Relaxed surfaces of MgAu3 (I4/mmm)

Miller indices refer to the conventional cell with roughly a = 4.1 Å, c = 16.6 Å. A slab's termination, or an adsorbate's site, needn't be the most stable one. Unless it was free, the lattice is the bulk crystal's, which may come from another functional.

A (114) slab (24 Au and 8 Mg atoms), relaxed in r2SCAN:
32
Lattice="5.8084 0 0 2.9042 10.0415 0 0 0 21.4753" pbc="T T F"
Mg 2.908 1.617 7.122
Au 5.808 1.651 7.176
Au 1.467 4.163 7.174
Au 4.342 4.17 7.175
Au 2.903 6.63 7.16
Mg 5.808 6.705 7.177
Au 4.342 9.208 7.16
Au 7.28 9.197 7.155
Mg 2.904 5.02 9.501
Mg 2.902 9.987 9.492
Au 1.45 2.485 9.57
Au 4.359 2.484 9.571
Au 5.807 4.966 9.572
Au 4.375 7.51 9.57
Au 7.239 7.509 9.572
Au 5.809 10.033 9.565
Au 1.45 0.8 11.904
Au 4.359 0.799 11.905
Au 2.903 3.293 11.911
Au 4.338 5.816 11.905
Au 7.282 5.816 11.904
Au 2.905 8.359 11.904
Mg 5.81 3.339 11.983
Mg 5.809 8.305 11.974
Au 5.809 1.633 14.299
Au 1.432 4.129 14.32
Au 4.371 4.118 14.315
Mg 2.904 6.621 14.298
Au 5.81 6.695 14.315
Au 4.37 9.156 14.3
Au 7.246 9.162 14.301
Mg 2.901 1.667 14.353

A (114) slab with Cl added as an adsorbate (24 Au, 1 Cl and 8 Mg atoms), relaxed in r2SCAN with the first 16 atoms held:
33
Lattice="5.8084 0 0 2.9042 10.0415 0 0 0 21.4753" pbc="T T F"
Mg 2.908 1.617 5.872
Au 5.808 1.651 5.926
Au 1.467 4.163 5.924
Au 4.342 4.17 5.925
Au 2.903 6.63 5.91
Mg 5.808 6.705 5.927
Au 4.342 9.208 5.91
Au 7.28 9.197 5.905
Mg 2.902 9.987 8.242
Au 1.45 2.485 8.32
Au 4.359 2.484 8.321
Mg 2.904 5.02 8.251
Au 5.807 4.966 8.322
Au 4.375 7.51 8.32
Au 7.239 7.509 8.322
Au 5.809 10.033 8.315
Au 1.439 0.786 10.627
Au 4.36 0.786 10.63
Au 2.894 3.279 10.652
Mg 5.799 3.321 10.701
Au 4.323 5.82 10.694
Au 7.294 5.815 10.685
Au 2.907 8.344 10.662
Mg 5.807 8.313 10.674
Au 1.379 4.045 12.96
Au 4.387 4.024 12.966
Au 5.817 6.758 12.951
Au 4.373 9.183 13.028
Au 7.237 9.193 13.035
Mg 2.891 1.625 13.087
Au 5.801 1.582 13.074
Mg 2.896 6.731 13.198
Cl 3.014 5.405 15.098

A (114) slab with Cl added as an adsorbate (24 Au, 1 Cl and 8 Mg atoms), relaxed in r2SCAN with the first 16 atoms held:
33
Lattice="5.8084 0 0 2.9042 10.0415 0 0 0 21.4753" pbc="T T F"
Mg 2.908 1.617 5.872
Au 5.808 1.651 5.926
Au 1.467 4.163 5.924
Au 4.342 4.17 5.925
Au 2.903 6.63 5.91
Mg 5.808 6.705 5.927
Au 4.342 9.208 5.91
Au 7.28 9.197 5.905
Mg 2.902 9.987 8.242
Au 1.45 2.485 8.32
Au 4.359 2.484 8.321
Mg 2.904 5.02 8.251
Au 5.807 4.966 8.322
Au 4.375 7.51 8.32
Au 7.239 7.509 8.322
Au 5.809 10.033 8.315
Au 4.315 5.773 10.614
Au 7.27 5.835 10.627
Au 2.939 8.379 10.618
Au 1.479 0.811 10.745
Au 4.338 0.782 10.668
Au 2.862 3.279 10.674
Mg 5.783 3.328 10.702
Mg 5.789 8.288 10.698
Au 5.683 1.693 12.974
Au 1.402 4.153 13.011
Mg 2.885 6.591 13.04
Au 4.304 9.003 13.029
Au 7.235 9.077 12.961
Au 4.337 4.177 13.061
Au 5.81 6.648 13.054
Mg 2.911 1.768 13.304
Cl 1.864 0.728 15.111
